Relaxed crystal structures

Cu2CdSiTe2Se2 (C2), relaxed in r2SCAN+rVV10:
{"group": "C2", "cell": {"a": 12.878, "b": 5.922, "c": 5.903, "beta": 118.53}, "sites": [["Cu", "4c", 0.2502, 0.5, 0.2762], ["Cd", "2b", 0, 0.509, 0.5], ["Si", "2a", 0, 0.9705, 0], ["Te", "4c", 0.137, 0.2178, 0.9119], ["Se", "4c", 0.1297, 0.7641, 0.3573]]}

MgHg2CdSe4 (I-42m), relaxed in r2SCAN+rVV10:
{"group": "I-42m", "cell": {"a": 6.097, "c": 12.075}, "sites": [["Mg", "2a", 0, 0, 0], ["Hg", "4d", 0, 0.5, 0.25], ["Cd", "2b", 0, 0, 0.5], ["Se", "8i", 0.2445, 0.2445, 0.1208]]}
